Relaxed surfaces of BeZnSi2As4 (I-4)

Miller indices refer to the conventional cell with roughly a = 5.5 Å, c = 10.8 Å. A slab's termination, or an adsorbate's site, needn't be the most stable one. Unless it was free, the lattice is the bulk crystal's, which may come from another functional.

A (100) slab with H added as an adsorbate (As12Be3HSi6Zn3, net moment 1 μB), relaxed in r2SCAN with the first 14 atoms held:
25
Lattice="5.465 0 0 0 10.808 0 0 0 22.1598" pbc="T T F"
As 1.938 1.642 5.776
As 3.714 3.481 5.813
Si 0.043 2.576 7.139
Si 3.015 10.735 7.215
Zn 4.732 8.976 7.304
Be 3.037 4.891 7.405
As 4.05 6.735 8.315
As 1.264 4.194 8.394
As 1.378 9.501 8.487
As 4.255 1.282 8.661
Zn 2.733 2.782 9.83
Si 0 5.563 9.83
Si 2.733 8.014 9.83
Be 0 10.715 9.83
As 1.216 1.265 11.045
As 4.101 9.484 11.159
As 4.232 4.196 11.254
As 1.426 6.702 11.324
Be 2.479 4.923 12.242
Si 2.687 0.14 12.443
Si 0.063 2.672 12.545
Zn 5.446 8.192 12.788
H 1.911 10.021 13.341
As 3.684 1.788 13.895
As 1.847 3.573 13.877

A (100) slab with H added as an adsorbate (As12Be3HSi6Zn3, net moment 0.3 μB), relaxed in r2SCAN with the first 14 atoms held:
25
Lattice="5.465 0 0 0 10.808 0 0 0 22.1598" pbc="T T F"
As 1.938 1.642 5.776
As 3.714 3.481 5.813
Si 0.043 2.576 7.139
Si 3.015 10.735 7.215
Zn 4.732 8.976 7.304
Be 3.037 4.891 7.405
As 4.05 6.735 8.315
As 1.264 4.194 8.394
As 1.378 9.501 8.487
As 4.255 1.282 8.661
Zn 2.733 2.782 9.83
Si 0 5.563 9.83
Si 2.733 8.014 9.83
Be 0 10.715 9.83
As 1.246 1.339 11.017
As 4.085 4.224 11.246
As 4.122 9.413 11.167
As 1.273 6.88 11.29
Be 2.311 5.116 12.176
Si 2.704 0.007 12.401
Si 5.441 2.724 12.509
Zn 0.446 10.351 13.115
As 4.196 1.135 13.852
As 1.274 4.116 13.864
H 2.287 3.021 14.168

A (100) slab with H added as an adsorbate (As12Be3HSi6Zn3, net moment 1 μB), relaxed in r2SCAN with the first 14 atoms held:
25
Lattice="5.465 0 0 0 10.808 0 0 0 22.1598" pbc="T T F"
As 1.938 1.642 5.776
As 3.714 3.481 5.813
Si 0.043 2.576 7.139
Si 3.015 10.735 7.215
Zn 4.732 8.976 7.304
Be 3.037 4.891 7.405
As 4.05 6.735 8.315
As 1.264 4.194 8.394
As 1.378 9.501 8.487
As 4.255 1.282 8.661
Zn 2.733 2.782 9.83
Si 0 5.563 9.83
Si 2.733 8.014 9.83
Be 0 10.715 9.83
As 1.252 1.294 11.039
As 4.102 9.471 11.149
As 4.144 4.186 11.264
As 1.391 6.779 11.336
Be 2.388 4.978 12.244
Zn 0.74 9.017 12.381
Si 5.366 2.542 12.518
Si 2.52 10.696 12.455
As 1.528 3.665 13.819
As 3.893 1.224 13.931
H 0.56 4.612 14.519

A (100) slab with H added as an adsorbate (As12Be3HSi6Zn3, net moment 1 μB), relaxed in r2SCAN with the first 14 atoms held:
25
Lattice="5.465 0 0 0 10.808 0 0 0 22.1598" pbc="T T F"
As 1.938 1.642 5.776
As 3.714 3.481 5.813
Si 0.043 2.576 7.139
Si 3.015 10.735 7.215
Zn 4.732 8.976 7.304
Be 3.037 4.891 7.405
As 4.05 6.735 8.315
As 1.264 4.194 8.394
As 1.378 9.501 8.487
As 4.255 1.282 8.661
Zn 2.733 2.782 9.83
Si 0 5.563 9.83
Si 2.733 8.014 9.83
Be 0 10.715 9.83
As 1.211 1.255 11.056
As 4.118 9.465 11.163
As 4.228 4.197 11.253
As 1.41 6.716 11.318
Be 2.474 4.938 12.242
Si 2.696 0.138 12.449
Si 0.076 2.684 12.55
Zn 5.377 8.132 12.766
As 3.685 1.792 13.888
As 1.859 3.581 13.879
H 5.435 8.016 14.286

A (100) slab with H added as an adsorbate (As12Be3HSi6Zn3, net moment 1 μB), relaxed in r2SCAN with the first 14 atoms held:
25
Lattice="5.465 0 0 0 10.808 0 0 0 22.1598" pbc="T T F"
As 1.938 1.642 5.776
As 3.714 3.481 5.813
Si 0.043 2.576 7.139
Si 3.015 10.735 7.215
Zn 4.732 8.976 7.304
Be 3.037 4.891 7.405
As 4.05 6.735 8.315
As 1.264 4.194 8.394
As 1.378 9.501 8.487
As 4.255 1.282 8.661
Zn 2.733 2.782 9.83
Si 0 5.563 9.83
Si 2.733 8.014 9.83
Be 0 10.715 9.83
As 1.232 1.275 10.996
As 4.079 9.506 11.159
As 4.135 4.201 11.253
As 1.442 6.724 11.331
Zn 0.698 8.874 12.319
Si 5.364 2.556 12.459
Si 2.406 10.661 12.452
Be 2.84 5.384 12.671
As 1.831 3.428 13.608
H 3.403 6.203 13.604
As 3.512 1.589 13.872
